Relaxed structures from a DFT study of the reaction Si2H6(g) → SiH3* + SiH3* (dissociative adsorption; the two halves go to neighbouring atoms of two dimers in one row) at whichever two nearby dimer atoms give the lowest path (bare Ge and bare Ge) on clean Si(001)-2×1, with its top layer of Ge

They can include metastable forms and reference structures, such as a clean host or a free molecule. Learned potentials proposed many of the starting structures, and made any amorphous part.

A slab (Ge16H38Si98), relaxed in r2SCAN+rVV10 with the first 64 atoms held:
152
Lattice="15.3748 0 0 0 15.3748 0 0 0 27.5" pbc="T T F"
H 1.922 0.789 6
H 5.766 0.789 6
H 9.609 0.789 6
H 13.453 0.789 6
H 1.922 3.055 6
H 5.766 3.055 6
H 9.609 3.055 6
H 13.453 3.055 6
H 1.922 4.633 6
H 5.766 4.633 6
H 9.609 4.633 6
H 13.453 4.633 6
H 1.922 6.899 6
H 5.766 6.899 6
H 9.609 6.899 6
H 13.453 6.899 6
H 1.922 8.476 6
H 5.766 8.476 6
H 9.609 8.476 6
H 13.453 8.476 6
H 1.922 10.742 6
H 5.766 10.742 6
H 9.609 10.742 6
H 13.453 10.742 6
H 1.922 12.32 6
H 5.766 12.32 6
H 9.609 12.32 6
H 13.453 12.32 6
H 1.922 14.586 6
H 5.766 14.586 6
H 9.609 14.586 6
H 13.453 14.586 6
Si 1.922 1.922 6.968
Si 5.766 1.922 6.968
Si 9.609 1.922 6.968
Si 13.453 1.922 6.968
Si 1.922 5.766 6.968
Si 5.766 5.766 6.968
Si 9.609 5.766 6.968
Si 13.453 5.766 6.968
Si 1.922 9.609 6.968
Si 5.766 9.609 6.968
Si 9.609 9.609 6.968
Si 13.453 9.609 6.968
Si 1.922 13.453 6.968
Si 5.766 13.453 6.968
Si 9.609 13.453 6.968
Si 13.453 13.453 6.968
Si 0 1.922 8.327
Si 3.844 1.922 8.327
Si 7.687 1.922 8.327
Si 11.531 1.922 8.327
Si 0 5.766 8.327
Si 3.844 5.766 8.327
Si 7.687 5.766 8.327
Si 11.531 5.766 8.327
Si 0 9.609 8.327
Si 3.844 9.609 8.327
Si 7.687 9.609 8.327
Si 11.531 9.609 8.327
Si 0 13.453 8.327
Si 3.844 13.453 8.327
Si 7.687 13.453 8.327
Si 11.531 13.453 8.327
Si 3.893 -0.001 9.686
Si 7.672 -0.001 9.685
Si 11.582 0 9.684
Si 15.362 0.001 9.682
Si 3.856 3.844 9.685
Si 7.635 3.844 9.686
Si 11.544 3.844 9.685
Si 15.325 3.844 9.686
Si 3.892 7.687 9.685
Si 7.672 7.687 9.684
Si 11.583 7.686 9.682
Si 15.361 7.685 9.681
Si 3.858 11.531 9.683
Si 7.637 11.532 9.685
Si 11.547 11.532 9.681
Si 15.326 11.531 9.683
Si 1.942 -0.001 10.966
Si 9.632 0 10.964
Si 1.9 3.844 10.968
Si 9.585 3.845 10.965
Si 1.94 7.685 10.963
Si 9.633 7.686 10.959
Si 1.901 11.531 10.962
Si 9.59 11.534 10.96
Si 13.48 0.002 11.116
Si 5.739 3.844 11.122
Si 13.429 3.844 11.121
Si 5.788 7.688 11.121
Si 13.479 7.684 11.114
Si 5.741 11.532 11.12
Si 13.43 11.531 11.116
Si 5.788 15.373 11.123
Si 1.923 1.921 12.304
Si 9.61 1.922 12.301
Si 1.922 5.766 12.305
Si 9.609 5.768 12.302
Si 1.925 9.606 12.293
Si 9.618 9.61 12.289
Si 1.929 13.452 12.298
Si 9.613 13.453 12.302
Si 5.763 1.921 12.518
Si 13.457 1.922 12.515
Si 5.763 5.766 12.519
Si 13.454 5.766 12.516
Si 5.763 9.611 12.516
Si 13.462 9.605 12.504
Si 5.761 13.45 12.522
Si 13.463 13.456 12.508
Si 3.77 1.792 13.8
Si 11.46 1.796 13.792
Si 0.076 2.047 13.797
Si 7.761 2.049 13.793
Si 0.073 5.636 13.797
Si 7.759 5.637 13.795
Si 3.77 5.896 13.802
Si 11.458 5.898 13.794
Si 3.756 9.485 13.778
Si 11.468 9.474 13.78
Si 0.077 9.743 13.784
Si 7.771 9.735 13.773
Si 0.08 13.316 13.788
Si 7.763 13.326 13.794
Si 3.757 13.577 13.789
Si 11.47 13.592 13.787
Ge 8.626 0.002 14.606
Ge 2.907 3.844 14.61
Ge 10.598 3.847 14.603
Ge 0.932 7.692 14.596
Ge 8.621 7.689 14.606
Ge 10.631 11.531 14.586
Ge 0.939 15.368 14.601
Ge 2.942 11.528 14.701
Ge 11.01 0.003 15.407
Ge 0.524 3.842 15.41
Ge 8.216 3.843 15.405
Ge 3.311 7.702 15.396
Ge 11.009 7.693 15.408
Ge 0.495 11.527 15.421
Ge 8.254 11.521 15.375
Ge 3.319 15.366 15.404
H 6.339 9 16.47
H 3.606 11.33 16.529
H 5.568 12.721 16.667
Si 4.829 11.665 17.393
Si 5.999 9.669 17.752
H 7.238 9.978 18.51
H 5.134 8.775 18.562
H 4.245 12.22 18.639

A slab (Ge16H38Si98), relaxed in r2SCAN+rVV10 with the first 64 atoms held:
152
Lattice="15.3748 0 0 0 15.3748 0 0 0 27.5" pbc="T T F"
H 1.922 0.789 6
H 5.766 0.789 6
H 9.609 0.789 6
H 13.453 0.789 6
H 1.922 3.055 6
H 5.766 3.055 6
H 9.609 3.055 6
H 13.453 3.055 6
H 1.922 4.633 6
H 5.766 4.633 6
H 9.609 4.633 6
H 13.453 4.633 6
H 1.922 6.899 6
H 5.766 6.899 6
H 9.609 6.899 6
H 13.453 6.899 6
H 1.922 8.476 6
H 5.766 8.476 6
H 9.609 8.476 6
H 13.453 8.476 6
H 1.922 10.742 6
H 5.766 10.742 6
H 9.609 10.742 6
H 13.453 10.742 6
H 1.922 12.32 6
H 5.766 12.32 6
H 9.609 12.32 6
H 13.453 12.32 6
H 1.922 14.586 6
H 5.766 14.586 6
H 9.609 14.586 6
H 13.453 14.586 6
Si 1.922 1.922 6.968
Si 5.766 1.922 6.968
Si 9.609 1.922 6.968
Si 13.453 1.922 6.968
Si 1.922 5.766 6.968
Si 5.766 5.766 6.968
Si 9.609 5.766 6.968
Si 13.453 5.766 6.968
Si 1.922 9.609 6.968
Si 5.766 9.609 6.968
Si 9.609 9.609 6.968
Si 13.453 9.609 6.968
Si 1.922 13.453 6.968
Si 5.766 13.453 6.968
Si 9.609 13.453 6.968
Si 13.453 13.453 6.968
Si 0 1.922 8.327
Si 3.844 1.922 8.327
Si 7.687 1.922 8.327
Si 11.531 1.922 8.327
Si 0 5.766 8.327
Si 3.844 5.766 8.327
Si 7.687 5.766 8.327
Si 11.531 5.766 8.327
Si 0 9.609 8.327
Si 3.844 9.609 8.327
Si 7.687 9.609 8.327
Si 11.531 9.609 8.327
Si 0 13.453 8.327
Si 3.844 13.453 8.327
Si 7.687 13.453 8.327
Si 11.531 13.453 8.327
Si 3.894 0 9.683
Si 7.675 0 9.684
Si 11.581 0 9.685
Si 15.36 0 9.684
Si 3.857 3.843 9.684
Si 7.638 3.844 9.685
Si 11.545 3.842 9.682
Si 15.322 3.843 9.685
Si 3.895 7.687 9.684
Si 7.675 7.688 9.683
Si 11.582 7.687 9.684
Si 15.361 7.688 9.685
Si 3.858 11.531 9.684
Si 7.64 11.531 9.686
Si 11.547 11.533 9.681
Si 15.324 11.531 9.686
Si 1.944 0 10.963
Si 9.631 0.001 10.966
Si 1.898 3.843 10.964
Si 9.589 3.842 10.964
Si 1.945 7.688 10.964
Si 9.632 7.688 10.963
Si 1.9 11.53 10.965
Si 9.594 11.532 10.963
Si 5.79 0.002 11.118
Si 13.477 0 11.121
Si 5.74 3.843 11.118
Si 13.426 3.843 11.119
Si 5.79 7.688 11.118
Si 13.477 7.687 11.12
Si 5.742 11.53 11.119
Si 13.427 11.53 11.121
Si 1.921 1.921 12.3
Si 9.607 1.922 12.304
Si 1.92 5.765 12.3
Si 9.605 5.763 12.294
Si 1.923 9.609 12.303
Si 9.61 9.614 12.294
Si 1.921 13.453 12.3
Si 9.61 13.452 12.301
Si 5.765 1.922 12.515
Si 13.449 1.922 12.517
Si 5.766 5.766 12.513
Si 13.445 5.765 12.515
Si 5.769 9.609 12.515
Si 13.446 9.608 12.517
Si 5.762 13.454 12.511
Si 13.451 13.453 12.516
Si 3.77 1.792 13.793
Si 11.454 1.796 13.798
Si 0.071 2.049 13.792
Si 7.757 2.055 13.797
Si 0.069 5.634 13.791
Si 7.77 5.635 13.773
Si 3.77 5.892 13.791
Si 11.449 5.899 13.791
Si 3.775 9.48 13.796
Si 11.451 9.472 13.798
Si 0.07 9.736 13.792
Si 7.776 9.736 13.77
Si 0.072 13.322 13.793
Si 7.756 13.331 13.787
Si 3.769 13.582 13.792
Si 11.456 13.582 13.796
Ge 8.619 0.004 14.604
Ge 2.909 3.842 14.603
Ge 10.586 3.849 14.599
Ge 0.929 7.684 14.601
Ge 2.91 11.53 14.603
Ge 10.599 11.529 14.6
Ge 0.934 15.373 14.603
Ge 8.565 7.685 14.692
Ge 3.317 -0.001 15.407
Ge 11.001 0.001 15.409
Ge 0.526 3.842 15.405
Ge 8.204 3.856 15.4
Ge 3.313 7.684 15.403
Ge 11.006 7.681 15.425
Ge 0.527 11.529 15.405
Ge 8.211 11.534 15.381
H 7.669 7.533 16.408
H 6.04 9.277 16.754
Si 7.024 8.435 17.474
H 9.887 9.817 17.678
H 6.322 7.457 18.341
Si 8.736 9.59 18.582
H 8.204 10.88 19.082
H 9.175 8.755 19.73

A slab (Ge16H38Si98), relaxed in r2SCAN+rVV10 with the first 64 atoms held:
152
Lattice="15.3748 0 0 0 15.3748 0 0 0 27.5" pbc="T T F"
H 1.922 0.789 6
H 5.766 0.789 6
H 9.609 0.789 6
H 13.453 0.789 6
H 1.922 3.055 6
H 5.766 3.055 6
H 9.609 3.055 6
H 13.453 3.055 6
H 1.922 4.633 6
H 5.766 4.633 6
H 9.609 4.633 6
H 13.453 4.633 6
H 1.922 6.899 6
H 5.766 6.899 6
H 9.609 6.899 6
H 13.453 6.899 6
H 1.922 8.476 6
H 5.766 8.476 6
H 9.609 8.476 6
H 13.453 8.476 6
H 1.922 10.742 6
H 5.766 10.742 6
H 9.609 10.742 6
H 13.453 10.742 6
H 1.922 12.32 6
H 5.766 12.32 6
H 9.609 12.32 6
H 13.453 12.32 6
H 1.922 14.586 6
H 5.766 14.586 6
H 9.609 14.586 6
H 13.453 14.586 6
Si 1.922 1.922 6.968
Si 5.766 1.922 6.968
Si 9.609 1.922 6.968
Si 13.453 1.922 6.968
Si 1.922 5.766 6.968
Si 5.766 5.766 6.968
Si 9.609 5.766 6.968
Si 13.453 5.766 6.968
Si 1.922 9.609 6.968
Si 5.766 9.609 6.968
Si 9.609 9.609 6.968
Si 13.453 9.609 6.968
Si 1.922 13.453 6.968
Si 5.766 13.453 6.968
Si 9.609 13.453 6.968
Si 13.453 13.453 6.968
Si 0 1.922 8.327
Si 3.844 1.922 8.327
Si 7.687 1.922 8.327
Si 11.531 1.922 8.327
Si 0 5.766 8.327
Si 3.844 5.766 8.327
Si 7.687 5.766 8.327
Si 11.531 5.766 8.327
Si 0 9.609 8.327
Si 3.844 9.609 8.327
Si 7.687 9.609 8.327
Si 11.531 9.609 8.327
Si 0 13.453 8.327
Si 3.844 13.453 8.327
Si 7.687 13.453 8.327
Si 11.531 13.453 8.327
Si 3.895 0.001 9.683
Si 7.675 0 9.684
Si 11.581 0 9.684
Si 15.36 0 9.684
Si 3.857 3.843 9.683
Si 7.638 3.843 9.684
Si 11.546 3.842 9.681
Si 15.323 3.843 9.684
Si 3.896 7.688 9.684
Si 7.675 7.688 9.683
Si 11.582 7.688 9.684
Si 15.361 7.688 9.684
Si 3.857 11.531 9.684
Si 7.638 11.531 9.685
Si 11.545 11.532 9.682
Si 15.322 11.53 9.685
Si 1.945 -0.001 10.962
Si 9.632 0.002 10.966
Si 1.898 3.844 10.962
Si 9.59 3.841 10.96
Si 1.946 7.688 10.963
Si 9.632 7.692 10.963
Si 1.898 11.53 10.964
Si 9.591 11.531 10.964
Si 5.79 0.003 11.118
Si 13.477 -0.001 11.12
Si 5.741 3.843 11.118
Si 13.428 3.842 11.118
Si 5.791 7.689 11.119
Si 13.477 7.688 11.119
Si 5.741 11.53 11.119
Si 13.426 11.528 11.121
Si 1.919 1.921 12.298
Si 9.607 1.923 12.304
Si 1.921 5.766 12.299
Si 9.608 5.763 12.286
Si 1.921 9.608 12.301
Si 9.604 9.615 12.301
Si 1.919 13.453 12.299
Si 9.608 13.453 12.299
Si 5.765 1.924 12.516
Si 13.449 1.92 12.514
Si 5.766 5.765 12.512
Si 13.449 5.765 12.511
Si 5.769 9.61 12.517
Si 13.444 9.606 12.518
Si 5.761 13.456 12.51
Si 13.449 13.451 12.516
Si 3.768 1.794 13.79
Si 11.456 1.79 13.797
Si 0.07 2.048 13.79
Si 7.758 2.057 13.799
Si 0.07 5.635 13.79
Si 7.775 5.632 13.763
Si 3.771 5.893 13.791
Si 11.451 5.893 13.783
Si 3.772 9.481 13.792
Si 11.449 9.47 13.801
Si 0.07 9.734 13.791
Si 7.77 9.741 13.783
Si 0.071 13.321 13.792
Si 7.755 13.332 13.784
Si 3.769 13.584 13.791
Si 11.454 13.577 13.794
Ge 8.619 0.004 14.603
Ge 2.903 3.844 14.6
Ge 10.594 3.844 14.595
Ge 0.931 7.684 14.604
Ge 2.909 11.532 14.601
Ge 10.592 11.527 14.604
Ge 0.932 15.372 14.601
Ge 8.567 7.681 14.682
Ge 3.315 0.002 15.404
Ge 0.52 3.842 15.403
Ge 8.214 3.861 15.396
Ge 3.317 7.687 15.402
Ge 11.005 7.671 15.417
Ge 0.527 11.528 15.403
Ge 8.205 11.542 15.392
Ge 11.001 15.371 15.406
H 7.629 7.426 16.376
H 6.179 9.25 16.985
Si 7.163 8.299 17.55
H 9.94 9.886 17.577
H 6.481 7.318 18.431
Si 9.035 9.262 18.57
H 9.756 8.191 19.303
H 8.556 10.286 19.533

A slab (Ge16H40Si98), relaxed in r2SCAN+rVV10 with the first 64 atoms held:
154
Lattice="15.3748 0 0 0 15.3748 0 0 0 27.5" pbc="T T F"
H 1.922 0.789 6
H 5.766 0.789 6
H 9.609 0.789 6
H 13.453 0.789 6
H 1.922 3.055 6
H 5.766 3.055 6
H 9.609 3.055 6
H 13.453 3.055 6
H 1.922 4.633 6
H 5.766 4.633 6
H 9.609 4.633 6
H 13.453 4.633 6
H 1.922 6.899 6
H 5.766 6.899 6
H 9.609 6.899 6
H 13.453 6.899 6
H 1.922 8.476 6
H 5.766 8.476 6
H 9.609 8.476 6
H 13.453 8.476 6
H 1.922 10.742 6
H 5.766 10.742 6
H 9.609 10.742 6
H 13.453 10.742 6
H 1.922 12.32 6
H 5.766 12.32 6
H 9.609 12.32 6
H 13.453 12.32 6
H 1.922 14.586 6
H 5.766 14.586 6
H 9.609 14.586 6
H 13.453 14.586 6
Si 1.922 1.922 6.968
Si 5.766 1.922 6.968
Si 9.609 1.922 6.968
Si 13.453 1.922 6.968
Si 1.922 5.766 6.968
Si 5.766 5.766 6.968
Si 9.609 5.766 6.968
Si 13.453 5.766 6.968
Si 1.922 9.609 6.968
Si 5.766 9.609 6.968
Si 9.609 9.609 6.968
Si 13.453 9.609 6.968
Si 1.922 13.453 6.968
Si 5.766 13.453 6.968
Si 9.609 13.453 6.968
Si 13.453 13.453 6.968
Si 0 1.922 8.327
Si 3.844 1.922 8.327
Si 7.687 1.922 8.327
Si 11.531 1.922 8.327
Si 0 5.766 8.327
Si 3.844 5.766 8.327
Si 7.687 5.766 8.327
Si 11.531 5.766 8.327
Si 0 9.609 8.327
Si 3.844 9.609 8.327
Si 7.687 9.609 8.327
Si 11.531 9.609 8.327
Si 0 13.453 8.327
Si 3.844 13.453 8.327
Si 7.687 13.453 8.327
Si 11.531 13.453 8.327
Si 3.889 0.001 9.681
Si 7.675 0.004 9.681
Si 11.581 0.002 9.684
Si 15.355 0 9.687
Si 3.862 3.844 9.687
Si 7.64 3.842 9.686
Si 11.545 3.84 9.682
Si 15.327 3.842 9.683
Si 3.892 7.687 9.684
Si 7.666 7.687 9.679
Si 11.573 7.688 9.684
Si 15.357 7.688 9.688
Si 3.86 11.53 9.686
Si 7.646 11.531 9.684
Si 11.553 11.532 9.679
Si 15.325 11.531 9.686
Si 1.941 0 10.963
Si 9.63 0.007 10.962
Si 1.902 3.844 10.964
Si 9.592 3.84 10.966
Si 1.943 7.688 10.967
Si 9.619 7.693 10.958
Si 1.901 11.531 10.966
Si 9.601 11.529 10.958
Si 5.787 0.008 11.109
Si 5.747 3.847 11.126
Si 13.43 3.836 11.114
Si 5.786 7.683 11.119
Si 13.466 7.691 11.121
Si 5.75 11.527 11.117
Si 13.431 11.535 11.123
Si 13.471 15.37 11.129
Si 1.921 1.922 12.299
Si 9.609 1.922 12.316
Si 1.924 5.765 12.304
Si 9.575 5.766 12.275
Si 1.923 9.61 12.305
Si 9.609 9.611 12.281
Si 1.919 13.454 12.301
Si 9.651 13.458 12.271
Si 5.766 1.92 12.519
Si 13.45 1.921 12.522
Si 5.781 5.765 12.527
Si 13.462 5.76 12.504
Si 5.766 9.608 12.516
Si 13.448 9.61 12.521
Si 5.751 13.459 12.495
Si 13.436 13.451 12.532
Si 11.44 5.788 13.737
Si 7.776 13.418 13.715
Si 3.769 1.795 13.792
Si 11.461 1.777 13.817
Si 0.075 2.047 13.793
Si 7.755 2.053 13.813
Si 0.074 5.631 13.796
Si 7.791 5.683 13.787
Si 3.777 5.896 13.793
Si 3.774 9.48 13.798
Si 7.787 9.602 13.754
Si 11.424 9.607 13.764
Si 0.072 9.739 13.795
Si 0.068 13.321 13.793
Si 11.426 13.539 13.798
Si 3.768 13.586 13.792
Ge 8.676 0.034 14.635
Ge 2.913 3.848 14.605
Ge 10.53 3.79 14.628
Ge 0.932 7.686 14.602
Ge 2.917 11.533 14.607
Ge 0.933 15.37 14.604
Ge 8.301 7.657 15.038
Ge 10.799 7.684 15.04
Ge 8.378 11.527 15.045
Ge 10.875 11.56 15.012
Ge 3.318 0.003 15.407
Ge 0.528 3.839 15.408
Ge 8.153 3.868 15.398
Ge 3.314 7.686 15.408
Ge 0.532 11.532 15.408
Ge 11.055 15.344 15.411
H 11.384 7.655 16.459
H 11.403 11.536 16.456
H 5.949 11.724 17.112
Si 7.332 7.694 17.214
Si 7.429 11.842 17.196
H 6.329 8.789 17.271
H 6.647 6.404 17.481
H 7.779 13.219 17.633
H 7.948 10.872 18.191
H 8.361 7.929 18.257

A slab (Ge16H38Si98), relaxed in r2SCAN+rVV10 with the first 64 atoms held:
152
Lattice="15.3748 0 0 0 15.3748 0 0 0 27.5" pbc="T T F"
H 1.922 0.789 6
H 5.766 0.789 6
H 9.609 0.789 6
H 13.453 0.789 6
H 1.922 3.055 6
H 5.766 3.055 6
H 9.609 3.055 6
H 13.453 3.055 6
H 1.922 4.633 6
H 5.766 4.633 6
H 9.609 4.633 6
H 13.453 4.633 6
H 1.922 6.899 6
H 5.766 6.899 6
H 9.609 6.899 6
H 13.453 6.899 6
H 1.922 8.476 6
H 5.766 8.476 6
H 9.609 8.476 6
H 13.453 8.476 6
H 1.922 10.742 6
H 5.766 10.742 6
H 9.609 10.742 6
H 13.453 10.742 6
H 1.922 12.32 6
H 5.766 12.32 6
H 9.609 12.32 6
H 13.453 12.32 6
H 1.922 14.586 6
H 5.766 14.586 6
H 9.609 14.586 6
H 13.453 14.586 6
Si 1.922 1.922 6.968
Si 5.766 1.922 6.968
Si 9.609 1.922 6.968
Si 13.453 1.922 6.968
Si 1.922 5.766 6.968
Si 5.766 5.766 6.968
Si 9.609 5.766 6.968
Si 13.453 5.766 6.968
Si 1.922 9.609 6.968
Si 5.766 9.609 6.968
Si 9.609 9.609 6.968
Si 13.453 9.609 6.968
Si 1.922 13.453 6.968
Si 5.766 13.453 6.968
Si 9.609 13.453 6.968
Si 13.453 13.453 6.968
Si 0 1.922 8.327
Si 3.844 1.922 8.327
Si 7.687 1.922 8.327
Si 11.531 1.922 8.327
Si 0 5.766 8.327
Si 3.844 5.766 8.327
Si 7.687 5.766 8.327
Si 11.531 5.766 8.327
Si 0 9.609 8.327
Si 3.844 9.609 8.327
Si 7.687 9.609 8.327
Si 11.531 9.609 8.327
Si 0 13.453 8.327
Si 3.844 13.453 8.327
Si 7.687 13.453 8.327
Si 11.531 13.453 8.327
Si 3.887 0.002 9.678
Si 7.669 0 9.68
Si 11.582 0.001 9.682
Si 15.36 0.001 9.68
Si 3.859 3.844 9.688
Si 7.639 3.843 9.688
Si 11.541 3.839 9.685
Si 15.321 3.844 9.686
Si 3.896 7.686 9.683
Si 7.677 7.691 9.69
Si 11.582 7.689 9.685
Si 15.365 7.686 9.684
Si 3.858 11.53 9.683
Si 7.642 11.53 9.684
Si 11.55 11.532 9.679
Si 15.325 11.53 9.684
Si 1.941 0.002 10.963
Si 9.628 0.011 10.956
Si 1.898 3.847 10.965
Si 9.588 3.849 10.971
Si 1.948 7.685 10.965
Si 9.64 7.685 10.976
Si 1.901 11.53 10.964
Si 9.597 11.517 10.959
Si 5.78 0.013 11.106
Si 13.478 0.008 11.114
Si 13.423 3.845 11.12
Si 5.743 3.854 11.126
Si 5.786 7.678 11.119
Si 13.48 7.677 11.115
Si 5.745 11.523 11.117
Si 13.428 11.525 11.118
Si 1.917 1.923 12.299
Si 9.606 1.918 12.31
Si 1.921 5.766 12.308
Si 9.588 5.762 12.304
Si 1.92 9.609 12.302
Si 9.597 9.618 12.314
Si 1.917 13.454 12.296
Si 9.619 13.451 12.266
Si 5.758 1.925 12.514
Si 13.446 1.923 12.518
Si 5.786 5.768 12.537
Si 13.434 5.762 12.522
Si 5.754 9.601 12.514
Si 13.453 9.596 12.508
Si 5.729 13.462 12.485
Si 13.464 13.458 12.499
Si 7.742 13.441 13.714
Si 3.763 1.797 13.792
Si 11.452 1.803 13.803
Si 0.068 2.052 13.793
Si 7.745 2.081 13.805
Si 0.062 5.632 13.79
Si 7.797 5.711 13.796
Si 3.778 5.898 13.796
Si 11.432 5.898 13.795
Si 11.467 9.406 13.797
Si 3.766 9.473 13.799
Si 7.761 9.548 13.765
Si 0.069 9.732 13.788
Si 0.073 13.325 13.791
Si 3.757 13.586 13.795
Si 11.464 13.605 13.762
Ge 0.93 0.002 14.604
Ge 8.644 0.061 14.626
Ge 2.909 3.852 14.605
Ge 10.562 3.853 14.6
Ge 0.924 7.68 14.6
Ge 2.907 11.527 14.601
Ge 10.768 11.505 14.566
Ge 8.315 11.514 15.002
Ge 8.372 7.651 15.072
Ge 3.313 0.006 15.409
Ge 0.524 3.844 15.405
Ge 8.187 3.885 15.383
Ge 3.302 7.684 15.411
Ge 10.932 7.66 15.425
Ge 0.521 11.527 15.401
Ge 11.029 15.371 15.415
Si 7.128 7.68 17.11
H 6.234 6.495 17.185
H 6.281 8.904 17.158
Si 7.811 11.767 17.305
H 6.34 11.815 17.494
H 8.407 13.053 17.752
H 8.387 10.652 18.096
H 8.02 7.685 18.299

A slab (Ge16H38Si98), relaxed in r2SCAN+rVV10 with the first 64 atoms held:
152
Lattice="15.3748 0 0 0 15.3748 0 0 0 27.5" pbc="T T F"
H 1.922 0.789 6
H 5.766 0.789 6
H 9.609 0.789 6
H 13.453 0.789 6
H 1.922 3.055 6
H 5.766 3.055 6
H 9.609 3.055 6
H 13.453 3.055 6
H 1.922 4.633 6
H 5.766 4.633 6
H 9.609 4.633 6
H 13.453 4.633 6
H 1.922 6.899 6
H 5.766 6.899 6
H 9.609 6.899 6
H 13.453 6.899 6
H 1.922 8.476 6
H 5.766 8.476 6
H 9.609 8.476 6
H 13.453 8.476 6
H 1.922 10.742 6
H 5.766 10.742 6
H 9.609 10.742 6
H 13.453 10.742 6
H 1.922 12.32 6
H 5.766 12.32 6
H 9.609 12.32 6
H 13.453 12.32 6
H 1.922 14.586 6
H 5.766 14.586 6
H 9.609 14.586 6
H 13.453 14.586 6
Si 1.922 1.922 6.968
Si 5.766 1.922 6.968
Si 9.609 1.922 6.968
Si 13.453 1.922 6.968
Si 1.922 5.766 6.968
Si 5.766 5.766 6.968
Si 9.609 5.766 6.968
Si 13.453 5.766 6.968
Si 1.922 9.609 6.968
Si 5.766 9.609 6.968
Si 9.609 9.609 6.968
Si 13.453 9.609 6.968
Si 1.922 13.453 6.968
Si 5.766 13.453 6.968
Si 9.609 13.453 6.968
Si 13.453 13.453 6.968
Si 0 1.922 8.327
Si 3.844 1.922 8.327
Si 7.687 1.922 8.327
Si 11.531 1.922 8.327
Si 0 5.766 8.327
Si 3.844 5.766 8.327
Si 7.687 5.766 8.327
Si 11.531 5.766 8.327
Si 0 9.609 8.327
Si 3.844 9.609 8.327
Si 7.687 9.609 8.327
Si 11.531 9.609 8.327
Si 0 13.453 8.327
Si 3.844 13.453 8.327
Si 7.687 13.453 8.327
Si 11.531 13.453 8.327
Si 3.888 0.002 9.679
Si 7.672 0.003 9.679
Si 11.58 0.002 9.684
Si 15.357 0 9.686
Si 3.861 3.843 9.685
Si 7.639 3.843 9.685
Si 11.544 3.84 9.682
Si 15.328 3.843 9.682
Si 3.892 7.686 9.683
Si 7.67 7.688 9.682
Si 11.571 7.688 9.687
Si 15.359 7.688 9.686
Si 3.861 11.531 9.684
Si 7.652 11.529 9.69
Si 11.553 11.53 9.681
Si 15.327 11.532 9.685
Si 1.942 0 10.964
Si 9.627 0.003 10.959
Si 1.901 3.844 10.964
Si 9.59 3.84 10.965
Si 1.943 7.687 10.965
Si 9.622 7.691 10.971
Si 1.903 11.531 10.965
Si 9.607 11.52 10.973
Si 5.783 0.01 11.105
Si 5.744 3.847 11.123
Si 13.431 3.836 11.112
Si 5.784 7.682 11.118
Si 13.469 7.69 11.118
Si 5.749 11.528 11.116
Si 13.433 11.537 11.121
Si 13.473 15.373 11.124
Si 1.921 1.922 12.3
Si 9.607 1.918 12.308
Si 1.924 5.765 12.302
Si 9.569 5.763 12.284
Si 1.924 9.609 12.302
Si 9.601 9.604 12.314
Si 1.921 13.453 12.302
Si 9.646 13.455 12.276
Si 5.765 1.921 12.515
Si 13.451 1.923 12.519
Si 5.776 5.764 12.524
Si 13.469 5.76 12.499
Si 5.757 9.608 12.512
Si 13.463 9.61 12.514
Si 5.746 13.464 12.49
Si 13.443 13.456 12.527
Si 11.453 5.796 13.737
Si 7.766 13.425 13.712
Si 3.769 1.795 13.792
Si 11.457 1.789 13.803
Si 0.074 2.048 13.793
Si 7.753 2.058 13.805
Si 0.076 5.631 13.796
Si 7.78 5.675 13.786
Si 3.775 5.896 13.792
Si 3.77 9.479 13.796
Si 7.762 9.603 13.764
Si 11.458 9.61 13.777
Si 0.079 9.74 13.795
Si 0.071 13.322 13.793
Si 3.77 13.587 13.795
Si 11.439 13.565 13.79
Ge 8.672 0.041 14.626
Ge 2.912 3.847 14.604
Ge 10.536 3.804 14.617
Ge 0.932 7.685 14.603
Ge 2.916 11.533 14.607
Ge 0.935 15.372 14.604
Ge 8.265 7.653 15.037
Ge 10.785 7.686 15.031
Ge 8.359 11.532 15.04
Ge 10.864 11.575 14.973
Ge 3.319 0.004 15.409
Ge 0.529 3.839 15.409
Ge 8.161 3.867 15.397
Ge 3.314 7.685 15.407
Ge 0.531 11.533 15.41
Ge 11.05 15.365 15.405
H 5.934 11.72 17.106
Si 7.292 7.676 17.212
Si 7.414 11.843 17.194
H 6.273 8.757 17.259
H 6.626 6.375 17.473
H 7.757 13.22 17.636
H 7.932 10.867 18.183
H 8.312 7.928 18.26
